Relaxed structures: Pmmn Cu3Sn(001) on R-3m TlSbTe2(01-12)

3 cells of Cu3Sn(001) on 2 of TlSbTe2(01-12), with [100] along [2-1-10]; the film is strained by +3.9% and −0.2% in the plane and −2.0% along its normal. The learned potential PET-MAD placed the film on the substrate, for up to three pairs of terminations. DFT then relaxed up to 6 Å on each side of the interface, with the rest of the substrate held and the rest of the film rigid, and the same atoms of each slab alone.

The interface (54 Cu, 14 Sb, 18 Sn, 28 Te and 14 Tl atoms), relaxed in r2SCAN+rVV10:
128
Lattice="4.4486 0 0 0 16.3386 0 0 0 53.76" pbc="T T F"
Te 0.003 6.132 7.327
Te 0.003 14.302 7.327
Tl 4.447 0.828 8.937
Tl 4.447 8.998 8.937
Sb 2.237 5.195 9.035
Sb 2.237 13.364 9.035
Te 2.223 7.42 10.872
Te 2.223 15.589 10.872
Te 0.003 3.737 10.958
Te 0.003 11.906 10.958
Tl 2.229 2.134 12.748
Tl 2.229 10.303 12.748
Sb 0.002 6.05 12.752
Sb 0.002 14.22 12.752
Te 2.224 4.973 14.525
Te 2.224 13.142 14.525
Te 0 0.465 14.665
Te 0 8.634 14.665
Tl 0 3.324 16.424
Sb 2.224 7.409 16.424
Tl 0 11.494 16.424
Sb 2.224 15.578 16.424
Te 0 6.184 18.182
Te 0 14.353 18.182
Te 2.224 1.676 18.323
Te 2.224 9.845 18.323
Sb 0 0.451 20.081
Tl 2.224 4.536 20.081
Sb 0 8.62 20.081
Tl 2.224 12.705 20.081
Te 2.224 7.395 21.84
Te 2.224 15.565 21.84
Te 0 2.887 21.98
Te 0 11.057 21.98
Sb 2.224 1.662 23.738
Tl 0 5.747 23.738
Sb 2.224 9.831 23.738
Tl 0 13.916 23.738
Te 0 0.437 25.497
Te 0 8.606 25.497
Te 2.224 4.098 25.637
Te 2.224 12.268 25.637
Tl 2.221 15.126 27.329
Sb 4.447 2.853 27.387
Tl 2.223 7.008 27.422
Sb 0 11.05 27.41
Te 0 5.279 29.078
Te 2.224 9.867 29.12
Te 2.223 1.594 29.231
Te 4.445 13.75 29.395
Sb 2.213 3.923 30.904
Tl 0.003 8.202 30.916
Sb 2.217 12.581 31.035
Tl 4.441 0.125 31.952
Te 4.443 10.964 32.589
Te 4.437 5.51 32.755
Sn 2.211 2.639 33.757
Sn 2.213 13.872 33.785
Sn 2.214 8.261 33.953
Cu 2.214 11.049 34.241
Cu 2.213 0.083 34.268
Cu 2.213 5.475 34.293
Cu 4.436 1.399 34.808
Cu 4.435 3.951 34.834
Cu 4.436 12.499 34.764
Cu 4.438 15.091 34.787
Cu 4.439 6.983 34.908
Cu 4.438 9.609 34.88
Cu 2.213 12.496 36.22
Cu 2.212 1.45 36.327
Cu 2.212 3.998 36.252
Cu 2.213 9.654 36.329
Cu 2.212 15.063 36.334
Cu 2.214 6.888 36.351
Cu 4.436 2.772 37.025
Cu 4.438 8.275 37.024
Cu 4.437 13.724 36.986
Sn 4.436 0.075 37.117
Sn 4.436 5.477 37.103
Sn 4.437 11.046 37.103
Sn 2.213 13.694 38.637
Sn 2.212 2.816 38.653
Sn 2.213 8.261 38.659
Cu 2.212 0.086 38.816
Cu 2.212 5.542 38.79
Cu 2.213 10.976 38.789
Cu 4.438 1.452 39.449
Cu 4.436 4.168 39.447
Cu 4.438 6.898 39.449
Cu 4.436 9.615 39.447
Cu 4.438 12.344 39.449
Cu 4.436 15.061 39.447
Cu 2.213 1.445 40.946
Cu 2.212 4.175 40.946
Cu 2.213 6.891 40.946
Cu 2.212 9.621 40.946
Cu 2.213 12.337 40.946
Cu 2.212 15.067 40.946
Cu 4.437 2.81 41.634
Cu 4.437 8.257 41.634
Cu 4.437 13.703 41.634
Sn 4.437 0.087 41.761
Sn 4.437 5.534 41.761
Sn 4.437 10.98 41.761
Sn 2.213 2.809 43.293
Sn 2.213 8.255 43.293
Sn 2.213 13.702 43.293
Cu 2.211 0.087 43.457
Cu 2.211 5.533 43.457
Cu 2.211 10.979 43.457
Cu 4.436 1.409 44.064
Cu 4.436 4.208 44.063
Cu 4.436 6.855 44.064
Cu 4.436 9.654 44.063
Cu 4.436 12.301 44.064
Cu 4.436 15.101 44.063
Cu 2.215 1.454 45.618
Cu 2.215 4.164 45.617
Cu 2.215 6.901 45.618
Cu 2.215 9.61 45.617
Cu 2.215 12.347 45.618
Cu 2.215 15.056 45.617
Cu 4.439 2.808 46.1
Cu 4.439 8.254 46.1
Cu 4.439 13.701 46.1
Sn 4.438 0.087 46.468
Sn 4.438 5.533 46.468
Sn 4.438 10.979 46.468

The strained slab of Pmmn Cu3Sn(001) alone (54 Cu and 18 Sn atoms), relaxed in r2SCAN+rVV10:
72
Lattice="4.4486 0 0 0 16.3386 0 0 0 25.6" pbc="T T F"
Sn 2.211 2.814 6.525
Sn 2.211 8.26 6.525
Sn 2.211 13.706 6.525
Cu 2.211 0.09 6.941
Cu 2.211 5.537 6.941
Cu 2.211 10.983 6.941
Cu 4.435 1.482 7.405
Cu 4.435 4.145 7.405
Cu 4.435 6.929 7.405
Cu 4.435 9.591 7.405
Cu 4.435 12.375 7.405
Cu 4.435 15.037 7.405
Cu 2.211 1.51 8.939
Cu 2.211 4.117 8.939
Cu 2.211 6.956 8.939
Cu 2.211 9.564 8.939
Cu 2.211 12.402 8.939
Cu 2.211 15.01 8.939
Cu 4.435 2.813 9.613
Cu 4.435 8.26 9.613
Cu 4.435 13.706 9.613
Sn 4.435 0.091 9.666
Sn 4.435 5.537 9.666
Sn 4.435 10.983 9.666
Cu 2.211 0.09 11.344
Sn 2.211 2.813 11.279
Cu 2.211 5.536 11.344
Sn 2.211 8.259 11.279
Cu 2.211 10.982 11.344
Sn 2.211 13.705 11.279
Cu 4.436 1.454 12.036
Cu 4.434 4.171 12.034
Cu 4.436 6.901 12.036
Cu 4.434 9.617 12.034
Cu 4.436 12.347 12.036
Cu 4.434 15.063 12.034
Cu 2.211 1.448 13.532
Cu 2.211 4.177 13.532
Cu 2.211 6.894 13.532
Cu 2.211 9.624 13.532
Cu 2.211 12.34 13.532
Cu 2.211 15.07 13.532
Cu 4.435 2.813 14.221
Cu 4.435 8.259 14.221
Cu 4.435 13.706 14.221
Sn 4.435 0.09 14.348
Sn 4.435 5.536 14.348
Sn 4.435 10.982 14.348
Sn 2.211 2.812 15.88
Sn 2.211 8.258 15.88
Sn 2.211 13.704 15.88
Cu 2.209 0.089 16.044
Cu 2.209 5.536 16.044
Cu 2.209 10.982 16.044
Cu 4.434 4.211 16.65
Cu 4.434 9.657 16.65
Cu 4.434 15.103 16.65
Cu 4.434 1.411 16.65
Cu 4.434 6.857 16.65
Cu 4.434 12.304 16.65
Cu 2.213 1.457 18.205
Cu 2.213 4.166 18.203
Cu 2.213 6.903 18.205
Cu 2.213 9.612 18.203
Cu 2.213 12.349 18.205
Cu 2.213 15.059 18.203
Cu 4.437 2.811 18.687
Cu 4.437 8.257 18.687
Cu 4.437 13.703 18.687
Sn 4.436 0.09 19.055
Sn 4.436 5.536 19.055
Sn 4.436 10.982 19.055
